Relaxed crystal structures

CaSnO3 (R-3), relaxed in PBE:
{"group": "R-3", "cell": {"a": 5.562, "c": 15.465}, "sites": [["Ca", "6c", 0, 0, 0.1372], ["Sn", "6c", 0, 0, 0.3457], ["O", "18f", 0.02, 0.3876, 0.9237]]}

CaSn(BO3)2 (R-3), relaxed in PBE:
{"group": "R-3", "cell": {"a": 4.912, "c": 16.356}, "sites": [["Ca", "3a", 0, 0, 0], ["Sn", "3b", 0, 0, 0.5], ["B", "6c", 0, 0, 0.2392], ["O", "18f", 0.2673, -0.0274, 0.2419]]}

CaSnSiO5 (C2/c), relaxed in PBE:
{"group": "C2/c", "cell": {"a": 6.795, "b": 8.982, "c": 7.263, "beta": 113.67}, "sites": [["Ca", "4e", 0, 0.1631, 0.25], ["Sn", "4b", 0.5, 0, 0.5], ["Si", "4e", 0, 0.1808, 0.75], ["O", "4e", 0.5, 0.0886, 0.75], ["O", "8f", 0.1745, 0.0652, 0.9108], ["O", "8f", 0.3912, 0.2141, 0.3721]]}

CaSnO3 (Pnma), relaxed in PBE:
{"group": "Pbnm", "cell": {"a": 5.575, "b": 5.749, "c": 7.991}, "sites": [["Ca", "4c", 0.9855, 0.0536, 0.25], ["Sn", "4b", 0, 0.5, 0], ["O", "4c", 0.1074, 0.4577, 0.25], ["O", "8d", 0.697, 0.2994, 0.0565]]}

Ca2ZrSnO6 (P21/c), relaxed in PBE:
{"group": "P2_1/n", "cell": {"a": 5.594, "b": 5.773, "c": 8.032, "beta": 89.84}, "sites": [["Ca", "4e", 0.9866, 0.0508, 0.2488], ["Sn", "2c", 0, 0.5, 0], ["Zr", "2b", 0.5, 0, 0], ["O", "4e", 0.1049, 0.4605, 0.249], ["O", "4e", 0.6999, 0.2987, 0.0562], ["O", "4e", 0.6974, 0.2983, 0.4456]]}

Ca2HfSnO6 (P21/m), relaxed in PBE:
{"group": "P2_1/m", "cell": {"a": 5.76, "b": 8.016, "c": 5.585, "beta": 90.14}, "sites": [["Ca", "2e", 0.0517, 0.25, 0.9901], ["Ca", "2e", 0.5496, 0.25, 0.5167], ["Sn", "2b", 0.5, 0, 0], ["Hf", "2c", 0, 0, 0.5], ["O", "2e", 0.4577, 0.25, 0.1108], ["O", "2e", 0.9617, 0.25, 0.3989], ["O", "4f", 0.2978, 0.0558, 0.7003], ["O", "4f", 0.7977, 0.0545, 0.8013]]}

CaHf2SnO6 (Pmn21), relaxed in PBE:
{"group": "Pmn2_1", "cell": {"a": 8.069, "b": 5.825, "c": 5.777}, "sites": [["Ca", "2a", 0, 0.1917, 0], ["Hf", "4b", 0.2494, 0.2693, 0.483], ["Sn", "2a", 0, 0.8009, 0.4741], ["O", "2a", 0, 0.2165, 0.5849], ["O", "2a", 0, 0.7856, 0.9172], ["O", "4b", 0.2009, 0.4483, 0.1815], ["O", "4b", 0.2022, 0.9708, 0.264]]}

CaHf2SnO6 (R-3), relaxed in PBE:
{"group": "R-3", "cell": {"a": 5.526, "c": 38.909}, "sites": [["Ca", "6c", "2/3", "1/3", 0.0136], ["Hf", "6c", 0, 0, 0.0616], ["Hf", "6c", "1/3", "2/3", 0.0697], ["Sn", "6c", "2/3", "1/3", 0.1223], ["O", "18f", 0.6516, 0.9344, 0.035], ["O", "18f", 0.6747, 0.6733, 0.0932]]}

CaY2SnO6 (P-1), relaxed in PBE:
{"group": "P-1", "cell": {"a": 6.643, "b": 6.629, "c": 6.662, "alpha": 91.68, "beta": 91.61, "gamma": 91.72}, "sites": [["Sn", "1a", 0, 0, 0], ["Sn", "1h", 0.5, 0.5, 0.5], ["Ca", "2i", 0.2483, 0.4376, 0.949], ["Y", "2i", 0.9394, 0.2503, 0.4304], ["Y", "2i", 0.4366, 0.9353, 0.2452], ["O", "2i", 0.4365, 0.5898, 0.2098], ["O", "2i", 0.1953, 0.4334, 0.5645], ["O", "2i", 0.5825, 0.1925, 0.4283], ["O", "2i", 0.3046, 0.0806, 0.9642], ["O", "2i", 0.9586, 0.2933, 0.0973], ["O", "2i", 0.0931, 0.9584, 0.306]]}

CaLa2SnO6 (P21/c), relaxed in PBE:
{"group": "P2_1/n", "cell": {"a": 5.794, "b": 6.028, "c": 8.405, "beta": 89.87}, "sites": [["La", "4e", 0.9829, 0.0525, 0.2514], ["Sn", "2c", 0, 0.5, 0], ["Ca", "2b", 0.5, 0, 0], ["O", "4e", 0.1219, 0.4463, 0.2346], ["O", "4e", 0.7094, 0.3143, 0.0598], ["O", "4e", 0.6808, 0.2886, 0.4301]]}

CaLu2SnO6 (P-1), relaxed in PBE:
{"group": "P-1", "cell": {"a": 6.591, "b": 6.55, "c": 6.592, "alpha": 91.57, "beta": 91.36, "gamma": 91.73}, "sites": [["Sn", "1a", 0, 0, 0], ["Sn", "1h", 0.5, 0.5, 0.5], ["Ca", "2i", 0.2489, 0.4382, 0.949], ["Lu", "2i", 0.9398, 0.2506, 0.4317], ["Lu", "2i", 0.4361, 0.9381, 0.2458], ["O", "2i", 0.4362, 0.5961, 0.2093], ["O", "2i", 0.1926, 0.4334, 0.5627], ["O", "2i", 0.5848, 0.1904, 0.4261], ["O", "2i", 0.3076, 0.0787, 0.9655], ["O", "2i", 0.9608, 0.2945, 0.1027], ["O", "2i", 0.0951, 0.959, 0.3085]]}

CaSc2SnO6 (P-1), relaxed in PBE:
{"group": "P-1", "cell": {"a": 6.478, "b": 6.363, "c": 6.384, "alpha": 91.21, "beta": 91.2, "gamma": 91.73}, "sites": [["Sn", "1a", 0, 0, 0], ["Sn", "1h", 0.5, 0.5, 0.5], ["Ca", "2i", 0.2499, 0.4392, 0.9483], ["Sc", "2i", 0.9417, 0.2535, 0.4364], ["Sc", "2i", 0.4363, 0.9428, 0.246], ["O", "2i", 0.4351, 0.6118, 0.2071], ["O", "2i", 0.1857, 0.4342, 0.5579], ["O", "2i", 0.5841, 0.1862, 0.4187], ["O", "2i", 0.3139, 0.0732, 0.9675], ["O", "2i", 0.9665, 0.297, 0.118], ["O", "2i", 0.1, 0.9539, 0.3152]]}

CaY2SnO6 (P1), relaxed in PBE:
{"group": "P1", "cell": {"a": 6.648, "b": 6.635, "c": 6.637, "alpha": 91.69, "beta": 91.74, "gamma": 91.78}, "sites": [["Sn", "1a", 0, 0, 0], ["Sn", "1a", 0.5002, 0.4993, 0.5003], ["Ca", "1a", 0.2447, 0.4366, 0.9409], ["Ca", "1a", 0.0574, 0.7493, 0.5699], ["Y", "1a", 0.7518, 0.5621, 0.0596], ["Y", "1a", 0.945, 0.2478, 0.4378], ["Y", "1a", 0.4307, 0.936, 0.2505], ["Y", "1a", 0.5635, 0.0613, 0.7551], ["O", "1a", 0.4383, 0.5879, 0.2016], ["O", "1a", 0.2042, 0.424, 0.5694], ["O", "1a", 0.5793, 0.1916, 0.4332], ["O", "1a", 0.5753, 0.4164, 0.7995], ["O", "1a", 0.7993, 0.5563, 0.4145], ["O", "1a", 0.4323, 0.8031, 0.5711], ["O", "1a", 0.3035, 0.0823, 0.9625], ["O", "1a", 0.9497, 0.2963, 0.0951], ["O", "1a", 0.0936, 0.9675, 0.3033], ["O", "1a", 0.6927, 0.9093, 0.0406], ["O", "1a", 0.0279, 0.6995, 0.9191], ["O", "1a", 0.9027, 0.0494, 0.7035]]}
